Relaxed structures from a DFT study of Ni at the coincidence interface of Rh(111) with O-terminated α-quartz SiO2(0001)

They can include metastable forms and reference structures, such as a clean host or a free molecule. Learned potentials proposed many of the starting structures, and made any amorphous part.

A periodic cell (NiO48Rh91Si20, net moment 2.4 μB), relaxed in r2SCAN with the first 25 atoms held:
160
Lattice="9.4058 2.3273 0 -6.7184 6.982 0 1.2485 0.1723 25.9086" pbc="T T T"
Si 6.759 2.801 22.11
Si -1.368 5.138 22.058
Si 3.538 5.823 22.062
Si 2.086 1.313 22.208
O 3.373 4.377 22.746
O -1.417 3.805 22.944
O 6.399 4.162 22.872
O -1.533 6.417 23.088
O -4.511 6.906 23.083
O 6.554 1.607 23.213
O 1.36 2.375 23.244
O 3.611 6.901 23.314
Rh -2.983 6.443 24.559
Rh 3.714 4.147 24.734
Rh -0.254 1.803 24.829
Rh 5.121 1.808 24.815
Rh 1.062 4.144 24.845
Rh 6.403 4.155 24.824
Rh -0.327 6.392 24.82
Rh 5.032 6.444 24.834
Rh 1.053 8.769 24.837
Rh 3.719 8.832 24.817
Rh 2.431 1.874 24.937
Rh -1.655 4.065 24.865
Rh 2.333 6.461 24.858
Rh 2.507 0.87 1.046
Rh 3.825 3.201 1.037
Rh 6.52 3.211 1.041
Rh -0.217 5.518 1.032
Rh 5.142 5.527 1.049
Rh 1.154 7.864 1.049
Rh -0.192 0.853 1.107
Rh -1.563 3.201 1.108
Rh 1.156 3.206 1.115
Rh -2.921 5.523 1.057
Rh 2.478 5.519 1.114
Rh -1.546 7.835 1.12
Rh 3.844 7.857 1.064
Rh 7.858 2.398 3.245
Rh -4.239 4.744 3.246
Rh -0.201 2.405 3.271
Rh 2.487 2.404 3.262
Rh 5.178 2.4 3.277
Rh -1.558 4.724 3.283
Rh 1.136 4.74 3.273
Rh 3.828 4.728 3.257
Rh 6.516 4.725 3.271
Rh -5.575 7.058 3.262
Rh -2.881 7.056 3.293
Rh -0.208 7.051 3.258
Rh 2.481 7.055 3.293
Rh 1.143 1.632 5.468
Rh 3.825 1.628 5.476
Rh 6.513 1.633 5.465
Rh -2.903 3.95 5.467
Rh -0.205 3.959 5.461
Rh 2.483 3.956 5.467
Rh 5.167 3.956 5.46
Rh 7.86 3.954 5.462
Rh -4.237 6.287 5.476
Rh -1.543 6.278 5.476
Rh 1.148 6.291 5.467
Rh 3.825 6.285 5.468
Rh 2.486 8.614 5.469
Rh -0.19 5.518 7.644
Rh 5.17 5.516 7.644
Rh -0.204 0.86 7.659
Rh 2.47 0.857 7.677
Rh -1.534 3.178 7.66
Rh 1.135 3.192 7.676
Rh 3.815 3.187 7.665
Rh 6.52 3.18 7.672
Rh -2.889 5.502 7.664
Rh 2.478 5.499 7.695
Rh -1.548 7.838 7.672
Rh 1.149 7.84 7.659
Rh 3.816 7.835 7.686
Rh 5.152 2.42 9.81
Rh 6.497 4.708 9.846
Rh -2.897 7.049 9.818
Rh -0.195 7.058 9.819
Rh 5.168 7.058 9.824
Rh -0.201 2.398 9.868
Rh 2.458 2.409 9.927
Rh 7.849 2.389 9.894
Rh -1.527 4.685 9.853
Rh 1.163 4.732 9.915
Rh 3.788 4.727 9.865
Rh -5.573 7.043 9.863
Rh 2.488 7.043 9.944
Rh 3.825 1.596 11.927
Rh -2.875 3.957 11.937
Rh -1.549 6.238 11.899
Rh 1.13 1.56 12.035
Rh 6.476 1.683 12.001
Rh -0.161 3.984 12.04
Rh 5.15 3.957 11.952
Rh 7.832 4.005 12.022
Rh 3.859 6.318 12.034
Rh 2.475 8.609 12.044
Rh -4.19 6.291 12.073
Rh 1.105 6.402 12.072
Ni 2.487 3.979 12.346
O 5.424 5.989 13.638
O 5.064 1.403 13.727
O 9.814 2.514 13.736
O 3.891 3.663 13.697
O 1.148 4.121 13.763
O 7.915 4.34 13.987
O 0.402 6.63 14.135
O -3.683 6.208 14.263
Rh -1.647 6.517 14.338
Si 4.39 2.55 14.745
Si 8.932 3.395 14.799
Si -3.604 4.671 14.835
Si 1.171 5.366 14.819
O -1.99 4.697 15.33
O 2.644 5.877 15.257
O 3.273 1.815 15.646
O 0.645 1.876 15.647
O 5.553 3.127 15.686
O 8.108 2.478 15.869
O 5.01 6.525 16.147
O 0.441 4.927 16.204
Si 1.94 1.572 16.544
Si 3.518 6.08 16.6
Si 6.707 2.548 16.664
Si -1.057 4.67 16.717
O -0.431 8.048 17.145
O -4.861 7.063 17.175
O -1.222 3.225 17.359
O 3.509 4.705 17.436
O 3.001 7.269 17.559
O 1.964 2.593 17.783
O -1.5 5.814 17.774
O 6.752 3.486 17.973
Si 3.757 8.504 18.291
Si -0.951 7.209 18.427
Si 2.634 3.857 18.503
Si 7.347 4.859 18.557
O 9.3 2.338 19.035
O 6.17 5.846 18.993
O 1.439 4.722 19.137
O -2.16 7.961 19.198
O 4.802 7.997 19.408
O 0.264 6.989 19.469
O 3.613 3.385 19.684
O -1.082 2.276 19.816
Si 5.695 6.875 20.14
Si 4.371 2.128 20.342
Si 9.11 3.285 20.331
Si 1.047 5.813 20.259
O 5.829 2.599 20.811
O 1.176 1.284 20.881
O -2.469 5.265 20.877
O 2.358 6.314 21.048
O 4.891 6.016 21.222
O 0.079 5.179 21.362
O 3.569 1.614 21.646
O 8.28 2.644 21.554

A periodic cell (NiO48Rh91Si20, net moment 2 μB), relaxed in r2SCAN with the first 25 atoms held:
160
Lattice="9.4058 2.3273 0 -6.7184 6.982 0 1.2485 0.1723 25.9086" pbc="T T T"
Si 6.759 2.801 22.11
Si -1.368 5.138 22.058
Si 3.538 5.823 22.062
Si 2.086 1.313 22.208
O 3.373 4.377 22.746
O -1.417 3.805 22.944
O 6.399 4.162 22.872
O -1.533 6.417 23.088
O -4.511 6.906 23.083
O 6.554 1.607 23.213
O 1.36 2.375 23.244
O 3.611 6.901 23.314
Rh -2.983 6.443 24.559
Rh 3.714 4.147 24.734
Rh -0.254 1.803 24.829
Rh 5.121 1.808 24.815
Rh 1.062 4.144 24.845
Rh 6.403 4.155 24.824
Rh -0.327 6.392 24.82
Rh 5.032 6.444 24.834
Rh 1.053 8.769 24.837
Rh 3.719 8.832 24.817
Rh 2.431 1.874 24.937
Rh -1.655 4.065 24.865
Rh 2.333 6.461 24.858
Rh 2.506 0.87 1.047
Rh 3.823 3.2 1.036
Rh 6.518 3.211 1.042
Rh -0.219 5.517 1.032
Rh 1.152 7.864 1.049
Rh -0.194 0.853 1.107
Rh -1.564 3.2 1.106
Rh 1.155 3.206 1.115
Rh -2.923 5.523 1.056
Rh 2.477 5.519 1.116
Rh 5.14 5.527 1.051
Rh -1.548 7.836 1.12
Rh 3.841 7.857 1.062
Rh 7.854 2.398 3.245
Rh -4.243 4.743 3.246
Rh -0.207 2.404 3.27
Rh 2.483 2.404 3.263
Rh 5.174 2.401 3.278
Rh -1.563 4.722 3.281
Rh 1.131 4.739 3.273
Rh 3.824 4.728 3.26
Rh 6.512 4.724 3.272
Rh -5.579 7.057 3.262
Rh -2.885 7.056 3.291
Rh -0.211 7.051 3.257
Rh 2.478 7.054 3.293
Rh 1.138 1.631 5.473
Rh 3.819 1.626 5.475
Rh 6.508 1.632 5.463
Rh -2.902 3.947 5.469
Rh -0.209 3.958 5.46
Rh 2.476 3.955 5.465
Rh 5.156 3.952 5.467
Rh 7.854 3.952 5.462
Rh -4.242 6.284 5.469
Rh -1.551 6.279 5.47
Rh 1.142 6.288 5.469
Rh 3.82 6.288 5.477
Rh 2.481 8.613 5.467
Rh -0.198 5.515 7.644
Rh 5.161 5.513 7.648
Rh -0.21 0.858 7.663
Rh 2.459 0.857 7.68
Rh -1.547 3.178 7.66
Rh 1.123 3.186 7.678
Rh 3.81 3.186 7.665
Rh 6.516 3.179 7.672
Rh -2.897 5.5 7.664
Rh 2.468 5.498 7.698
Rh -1.555 7.834 7.668
Rh 1.143 7.84 7.658
Rh 3.811 7.83 7.68
Rh 5.147 2.414 9.804
Rh 6.485 4.708 9.846
Rh -2.916 7.05 9.809
Rh -0.204 7.056 9.812
Rh 5.158 7.058 9.829
Rh -0.204 2.387 9.879
Rh 2.445 2.385 9.917
Rh 7.844 2.397 9.892
Rh -1.533 4.684 9.855
Rh 1.155 4.723 9.909
Rh 3.78 4.731 9.86
Rh -5.587 7.051 9.872
Rh 2.476 7.054 9.948
Rh 3.813 1.574 11.922
Rh -2.871 3.958 11.944
Rh -1.567 6.247 11.897
Rh 6.47 1.684 11.999
Rh -0.179 3.981 12.033
Rh 5.133 3.96 11.953
Rh 7.808 4.005 12.019
Rh 3.849 6.34 12.045
Rh 2.467 8.639 12.025
Ni 1.139 1.52 12.108
Rh -4.2 6.281 12.061
Rh 1.085 6.399 12.068
Rh 2.45 3.947 12.231
O 5.431 6.004 13.641
O 0.458 0.33 13.661
O 5.026 1.411 13.72
O 3.912 3.718 13.731
O 1.116 4.083 13.814
O 7.907 4.383 13.983
O 0.393 6.623 14.121
O -3.694 6.218 14.279
Rh -1.661 6.525 14.338
Si 4.378 2.556 14.752
Si 8.941 3.436 14.771
Si -3.604 4.681 14.843
Si 1.168 5.374 14.825
O -1.99 4.71 15.341
O 2.641 5.89 15.25
O 3.247 1.837 15.644
O 0.62 1.893 15.681
O 5.554 3.111 15.688
O 8.115 2.463 15.798
O 0.44 4.956 16.216
O 5.01 6.521 16.15
Si 1.927 1.582 16.557
Si 6.736 2.539 16.636
Si 3.515 6.081 16.597
Si -1.058 4.692 16.727
O -0.393 8.045 17.141
O -4.864 7.066 17.175
O -1.208 3.251 17.374
O 3.498 4.702 17.426
O 2.999 7.27 17.556
O 1.962 2.591 17.805
O -1.507 5.836 17.781
O 6.798 3.485 17.939
Si 3.761 8.5 18.29
Si -0.943 7.228 18.427
Si 2.63 3.866 18.508
Si 7.36 4.858 18.552
O 9.303 2.329 19.04
O 6.168 5.825 18.996
O 1.434 4.737 19.133
O -2.154 7.992 19.18
O 4.812 7.987 19.397
O 0.259 7.001 19.483
O 3.61 3.406 19.693
O -1.077 2.269 19.816
Si 5.699 6.865 20.136
Si 4.369 2.143 20.34
Si 9.112 3.279 20.333
Si 1.045 5.821 20.262
O 5.829 2.608 20.81
O 1.177 1.279 20.881
O -2.465 5.258 20.871
O 2.358 6.317 21.049
O 4.891 6.016 21.223
O 0.081 5.179 21.365
O 3.568 1.615 21.639
O 8.28 2.64 21.555

A slab (NiO48Rh91Si20, net moment 0.8 μB), relaxed in r2SCAN with the first 25 atoms held:
160
Lattice="9.4058 2.3273 0 -6.7184 6.982 0 0 0 39.36" pbc="T T F"
Si 6.759 2.801 15.211
Si -1.368 5.138 15.159
Si 3.538 5.823 15.162
Si 2.086 1.313 15.308
O 3.373 4.377 15.846
O -1.417 3.805 16.044
O 6.399 4.162 15.973
O -1.533 6.417 16.189
O -4.511 6.906 16.183
O 1.36 2.375 16.344
O -0.164 8.589 16.314
O 3.611 6.901 16.414
Rh -2.983 6.443 17.659
Rh 3.714 4.147 17.835
Rh -0.254 1.803 17.93
Rh 5.121 1.808 17.916
Rh 1.062 4.144 17.946
Rh 6.403 4.155 17.924
Rh -0.327 6.392 17.92
Rh 5.032 6.444 17.935
Rh -5.687 6.505 17.917
Rh 1.053 8.769 17.938
Rh 2.431 1.874 18.037
Rh -1.655 4.065 17.965
Rh 2.333 6.461 17.959
O -1.008 1.523 6.527
O 3.76 2.567 6.523
O -4.148 4.897 6.542
O 0.38 6.108 6.501
O 3.198 3.74 7.47
O -4.701 6.046 7.521
O -0.065 7.269 7.524
O -1.518 2.645 7.562
Si 0.859 6.035 8.044
Si -0.591 1.415 8.088
Si 4.126 2.561 8.1
Si -3.802 4.83 8.121
O 2.368 6.277 8.492
O 0.896 1.686 8.587
O 5.584 2.908 8.637
O -2.351 5.137 8.697
O 3.456 1.511 9.124
O 8.156 2.642 9.067
O 0.23 5.002 9.107
O 4.897 6.105 9.117
Si 1.97 1.364 9.744
Si 6.691 2.545 9.749
Si 3.394 5.96 9.692
Si -1.22 4.814 9.792
O 3.217 4.478 10.316
O -4.935 6.851 10.32
O -0.268 8.047 10.335
O -1.295 3.297 10.352
O 3.126 7.01 10.894
O 1.785 2.401 10.976
O 6.607 3.579 10.988
O -1.406 5.822 11.044
Si -5.678 6.042 11.512
Si -2.098 2.58 11.569
Si 2.478 3.737 11.561
Si -0.884 7.244 11.599
O -3.244 3.577 12.082
O 1.358 4.685 12.221
O 2.532 9.228 12.166
O -2.123 8.009 12.3
O 3.555 3.382 12.709
O -4.618 5.714 12.673
O 0.301 7.035 12.679
O -1.087 2.246 12.792
Si -3.703 4.544 13.283
Si -0.313 0.958 13.398
Si 4.353 2.175 13.425
Si 1.046 5.783 13.368
O 5.796 2.666 13.923
O 1.147 1.296 13.987
O -2.453 5.268 13.987
O 2.384 6.271 14.119
O 4.922 5.984 14.36
O 0.097 5.159 14.496
O 8.267 2.674 14.642
O 3.553 1.639 14.727
Rh 5.076 3.372 20.045
Rh 7.771 3.383 20.047
Rh 1.031 5.69 20.043
Rh 1.057 1.027 20.119
Rh 3.758 1.039 20.055
Rh -3.014 3.374 20.058
Rh -0.311 3.373 20.116
Rh 2.405 3.379 20.121
Rh -4.314 5.702 20.069
Rh -1.671 5.695 20.061
Rh 3.727 5.69 20.122
Rh -0.295 8.008 20.127
Rh 2.404 8.038 20.059
Rh -1.639 2.572 22.274
Rh 1.047 2.578 22.291
Rh 3.738 2.573 22.26
Rh 6.426 2.576 22.285
Rh 9.107 2.57 22.257
Rh -2.986 4.916 22.254
Rh -0.308 4.899 22.288
Rh 2.388 4.909 22.283
Rh 5.078 4.9 22.266
Rh -4.325 7.228 22.269
Rh -1.628 7.232 22.294
Rh 1.043 7.224 22.274
Rh 3.734 7.227 22.297
Rh -0.294 1.798 24.472
Rh 2.396 1.798 24.477
Rh 5.076 1.798 24.479
Rh -1.647 4.129 24.471
Rh 1.048 4.13 24.477
Rh 3.736 4.122 24.466
Rh 6.418 4.127 24.468
Rh -5.67 6.456 24.473
Rh -2.986 6.453 24.471
Rh -0.296 6.453 24.483
Rh 2.393 6.458 24.477
Rh 5.076 6.456 24.475
Rh 1.046 8.783 24.474
Rh 1.048 1.033 26.677
Rh 3.737 1.024 26.679
Rh -2.984 3.345 26.656
Rh -0.306 3.361 26.671
Rh 2.388 3.358 26.679
Rh 5.078 3.352 26.676
Rh 7.776 3.356 26.663
Rh -4.33 5.676 26.683
Rh -1.638 5.681 26.682
Rh 1.046 5.685 26.678
Rh 3.736 5.679 26.688
Rh -0.293 8.012 26.694
Rh 2.394 8.012 26.677
Rh 1.047 2.581 28.849
Rh -2.984 4.903 28.848
Rh -1.642 2.578 28.854
Rh 3.735 2.574 28.861
Rh 6.424 2.583 28.855
Rh 9.113 2.579 28.855
Rh -0.296 4.908 28.864
Rh 2.394 4.903 28.86
Rh 5.08 4.904 28.861
Rh -4.323 7.235 28.861
Rh -1.643 7.235 28.866
Rh 1.047 7.232 28.861
Rh 3.736 7.237 28.865
Rh -0.295 1.805 31.004
Rh 2.357 1.819 31.041
Rh 5.109 1.823 31.042
Rh -1.645 4.13 31.007
Rh 1.048 4.13 31.007
Rh 3.733 4.129 31.023
Rh 6.424 4.13 31.008
Rh -2.981 6.422 31.042
Rh -5.674 6.454 31.022
Rh -0.295 6.456 31.024
Rh 2.389 6.459 31.01
Rh 5.078 6.458 31.008
Rh 1.047 8.786 31.007
Ni 3.735 1.029 32.868

A slab (NiO48Rh91Si20, net moment 4.3 μB), relaxed in r2SCAN with the first 25 atoms held:
160
Lattice="9.4058 2.3273 0 -6.7184 6.982 0 0 0 39.36" pbc="T T F"
Si 6.759 2.801 15.211
Si -1.368 5.138 15.159
Si 3.538 5.823 15.162
Si 2.086 1.313 15.308
O 3.373 4.377 15.846
O -1.417 3.805 16.044
O 6.399 4.162 15.973
O -1.533 6.417 16.189
O -4.511 6.906 16.183
O 1.36 2.375 16.344
O -0.164 8.589 16.314
O 3.611 6.901 16.414
Rh -2.983 6.443 17.659
Rh 3.714 4.147 17.835
Rh -0.254 1.803 17.93
Rh 5.121 1.808 17.916
Rh 1.062 4.144 17.946
Rh 6.403 4.155 17.924
Rh -0.327 6.392 17.92
Rh 5.032 6.444 17.935
Rh -5.687 6.505 17.917
Rh 1.053 8.769 17.938
Rh 2.431 1.874 18.037
Rh -1.655 4.065 17.965
Rh 2.333 6.461 17.959
O -1.008 1.523 6.525
O 3.76 2.568 6.522
O -4.147 4.895 6.54
O 0.38 6.108 6.5
O 3.198 3.74 7.469
O -4.701 6.044 7.519
O -0.065 7.27 7.523
O -1.518 2.645 7.56
Si 0.859 6.036 8.043
Si -0.591 1.414 8.086
Si 4.125 2.561 8.099
Si -3.801 4.829 8.12
O 2.368 6.277 8.491
O 0.896 1.686 8.586
O 5.584 2.908 8.636
O -2.351 5.136 8.696
O 3.456 1.51 9.122
O 8.156 2.642 9.066
O 0.23 5.002 9.106
O 4.898 6.104 9.117
Si 1.97 1.364 9.743
Si 6.691 2.545 9.748
Si 3.395 5.96 9.692
Si -1.219 4.814 9.792
O 3.217 4.478 10.316
O -4.935 6.851 10.319
O -0.268 8.047 10.334
O -1.295 3.298 10.352
O 3.126 7.01 10.893
O 1.786 2.401 10.976
O 6.607 3.58 10.986
O -1.406 5.822 11.043
Si -5.677 6.042 11.511
Si -2.098 2.58 11.568
Si 2.478 3.737 11.56
Si -0.884 7.244 11.599
O -3.243 3.576 12.082
O 1.358 4.685 12.22
O 2.532 9.228 12.166
O -2.123 8.009 12.3
O 3.555 3.381 12.709
O -4.617 5.714 12.672
O 0.301 7.035 12.678
O -1.087 2.246 12.791
Si -3.703 4.544 13.283
Si -0.312 0.957 13.398
Si 4.353 2.175 13.425
Si 1.046 5.783 13.368
O 5.796 2.666 13.923
O 1.147 1.295 13.987
O -2.453 5.268 13.986
O 2.384 6.27 14.119
O 4.922 5.985 14.36
O 0.097 5.159 14.496
O 8.267 2.674 14.642
O 3.553 1.639 14.726
Rh 5.075 3.373 20.045
Rh 7.771 3.383 20.047
Rh 1.03 5.691 20.043
Rh 1.056 1.028 20.12
Rh 3.757 1.04 20.054
Rh -3.014 3.374 20.058
Rh -0.313 3.373 20.117
Rh 2.404 3.379 20.122
Rh -4.314 5.702 20.071
Rh -1.672 5.696 20.06
Rh 3.727 5.69 20.123
Rh -0.295 8.009 20.128
Rh 2.404 8.038 20.059
Rh -1.639 2.572 22.277
Rh 1.047 2.578 22.29
Rh 3.738 2.573 22.26
Rh 6.425 2.576 22.284
Rh 9.105 2.571 22.259
Rh -2.987 4.916 22.253
Rh -0.308 4.9 22.29
Rh 2.388 4.91 22.283
Rh 5.078 4.901 22.267
Rh -4.327 7.228 22.269
Rh -1.629 7.231 22.294
Rh 1.042 7.224 22.275
Rh 3.732 7.228 22.297
Rh -0.297 1.801 24.476
Rh 2.397 1.798 24.477
Rh 5.077 1.799 24.479
Rh -1.649 4.13 24.472
Rh 1.045 4.13 24.477
Rh 3.736 4.122 24.465
Rh 6.419 4.13 24.468
Rh -5.671 6.454 24.474
Rh -2.985 6.454 24.472
Rh -0.298 6.454 24.484
Rh 2.392 6.458 24.476
Rh 5.077 6.454 24.474
Rh 1.044 8.784 24.475
Rh 1.043 1.032 26.67
Rh 3.734 1.025 26.678
Rh -2.983 3.35 26.665
Rh -0.296 3.35 26.682
Rh 2.384 3.361 26.671
Rh 5.074 3.353 26.673
Rh 7.767 3.354 26.673
Rh -4.329 5.68 26.68
Rh -1.635 5.68 26.683
Rh 1.047 5.687 26.676
Rh 3.736 5.681 26.686
Rh -0.295 8.012 26.695
Rh 2.397 8.015 26.671
Rh -1.642 2.584 28.862
Rh 1.054 2.576 28.863
Rh 3.733 2.573 28.852
Rh 6.421 2.579 28.86
Rh 9.106 2.579 28.857
Rh -2.979 4.906 28.851
Rh -0.3 4.909 28.859
Rh 2.39 4.907 28.854
Rh 5.082 4.903 28.855
Rh -4.323 7.236 28.853
Rh -1.642 7.233 28.882
Rh 1.046 7.237 28.856
Rh 3.736 7.236 28.859
Rh -0.296 1.803 31.011
Rh 2.384 1.804 31.014
Rh 5.074 1.872 31.04
Rh -1.641 4.128 31.017
Rh 1.047 4.128 31.013
Rh 3.731 4.133 31.011
Rh 6.425 4.134 31.015
Rh -3.042 6.421 31.038
Rh -0.234 6.426 31.043
Rh -5.677 6.459 31.012
Rh 2.395 6.459 31.011
Rh 5.074 6.453 31.011
Rh 1.05 8.791 31.016
Ni -1.642 7.232 32.811

A slab (NiO48Rh91Si20, net moment 8.9 μB), relaxed in r2SCAN with the first 25 atoms held:
160
Lattice="9.4058 2.3273 0 -6.7184 6.982 0 0 0 39.36" pbc="T T F"
Si 6.759 2.801 15.211
Si -1.368 5.138 15.159
Si 3.538 5.823 15.162
Si 2.086 1.313 15.308
O 3.373 4.377 15.846
O -1.417 3.805 16.044
O 6.399 4.162 15.973
O -1.533 6.417 16.189
O -4.511 6.906 16.183
O 1.36 2.375 16.344
O -0.164 8.589 16.314
O 3.611 6.901 16.414
Rh -2.983 6.443 17.659
Rh 3.714 4.147 17.835
Rh -0.254 1.803 17.93
Rh 5.121 1.808 17.916
Rh 1.062 4.144 17.946
Rh 6.403 4.155 17.924
Rh -0.327 6.392 17.92
Rh 5.032 6.444 17.935
Rh -5.687 6.505 17.917
Rh 1.053 8.769 17.938
Rh 2.431 1.874 18.037
Rh -1.655 4.065 17.965
Rh 2.333 6.461 17.959
O -1.007 1.52 6.524
O 3.76 2.566 6.519
O -4.146 4.895 6.538
O 0.378 6.107 6.498
O 3.199 3.738 7.467
O -4.702 6.042 7.518
O -0.066 7.269 7.521
O -1.517 2.644 7.557
Si 0.858 6.035 8.041
Si -0.591 1.414 8.085
Si 4.126 2.558 8.096
Si -3.801 4.827 8.117
O 2.368 6.276 8.489
O 0.897 1.686 8.585
O 5.585 2.906 8.633
O -2.352 5.136 8.695
O 3.456 1.508 9.12
O 8.156 2.643 9.066
O 0.229 5.002 9.104
O 4.897 6.101 9.113
Si 1.97 1.363 9.741
Si 6.691 2.545 9.746
Si 3.394 5.959 9.689
Si -1.22 4.814 9.79
O 3.216 4.477 10.313
O -4.935 6.85 10.318
O -0.268 8.047 10.333
O -1.295 3.297 10.351
O 3.127 7.009 10.89
O 1.787 2.4 10.974
O 6.606 3.58 10.984
O -1.406 5.822 11.041
Si -5.677 6.041 11.509
Si -2.097 2.579 11.567
Si 2.479 3.736 11.558
Si -0.883 7.244 11.597
O -3.242 3.576 12.083
O 1.359 4.683 12.22
O 2.533 9.226 12.166
O -2.121 8.007 12.301
O 3.556 3.38 12.706
O -4.617 5.713 12.671
O 0.303 7.034 12.676
O -1.086 2.244 12.789
Si -3.703 4.544 13.283
Si -0.312 0.956 13.397
Si 4.353 2.174 13.425
Si 1.047 5.782 13.367
O 5.796 2.666 13.923
O 1.147 1.295 13.987
O -2.454 5.268 13.987
O 2.384 6.27 14.118
O 4.922 5.984 14.359
O 0.096 5.16 14.494
O 8.266 2.673 14.641
O 3.553 1.639 14.726
Rh 5.075 3.373 20.044
Rh 7.771 3.383 20.047
Rh 1.029 5.691 20.042
Rh 1.056 1.027 20.119
Rh 3.757 1.04 20.055
Rh -3.014 3.374 20.058
Rh -0.313 3.374 20.118
Rh 2.403 3.378 20.124
Rh -4.314 5.702 20.071
Rh -1.672 5.696 20.06
Rh 3.726 5.69 20.123
Rh -0.295 8.009 20.128
Rh 2.404 8.038 20.058
Rh -1.639 2.573 22.276
Rh 1.048 2.579 22.291
Rh 3.737 2.573 22.262
Rh 6.425 2.576 22.283
Rh 9.105 2.571 22.258
Rh -2.987 4.916 22.253
Rh -0.306 4.9 22.29
Rh 2.389 4.909 22.285
Rh 5.078 4.901 22.265
Rh -4.327 7.229 22.269
Rh -1.628 7.231 22.293
Rh 1.043 7.225 22.275
Rh 3.732 7.228 22.296
Rh -0.298 1.803 24.471
Rh 2.394 1.797 24.482
Rh 5.076 1.797 24.479
Rh -1.65 4.13 24.472
Rh 1.045 4.134 24.482
Rh 3.738 4.12 24.47
Rh 6.418 4.129 24.464
Rh -5.671 6.454 24.471
Rh -2.984 6.454 24.471
Rh -0.299 6.454 24.483
Rh 2.393 6.458 24.474
Rh 5.077 6.455 24.472
Rh 1.044 8.784 24.478
Rh 1.045 1.034 26.663
Rh 3.734 1.026 26.679
Rh -2.984 3.35 26.661
Rh -0.296 3.349 26.681
Rh 2.385 3.361 26.675
Rh 5.071 3.354 26.669
Rh 7.766 3.356 26.67
Rh -4.329 5.681 26.679
Rh -1.635 5.679 26.684
Rh 1.047 5.683 26.672
Rh 3.735 5.681 26.683
Rh -0.293 8.013 26.696
Rh 2.397 8.015 26.668
Rh -1.639 2.584 28.859
Rh 1.055 2.574 28.865
Rh 3.74 2.573 28.864
Rh 6.431 2.576 28.866
Rh 9.097 2.574 28.854
Rh -2.981 4.907 28.852
Rh -0.293 4.914 28.867
Rh 2.391 4.908 28.855
Rh 5.082 4.9 28.852
Rh -4.326 7.235 28.855
Rh -1.637 7.237 28.876
Rh 1.046 7.246 28.861
Rh 3.731 7.236 28.853
Rh -0.304 1.781 31.006
Rh 2.385 1.797 31.021
Rh 5.1 1.893 31.046
Rh -1.637 4.129 31.02
Rh 1.047 4.126 31.015
Rh 3.732 4.139 31.015
Rh 6.444 4.13 31.009
Rh -3.079 6.401 31.033
Rh -0.218 6.445 31.047
Rh 5.067 6.444 31.012
Rh -5.709 6.451 31.006
Rh 2.386 6.475 31.007
Ni 1.049 8.798 30.993
Rh -1.683 7.224 32.869
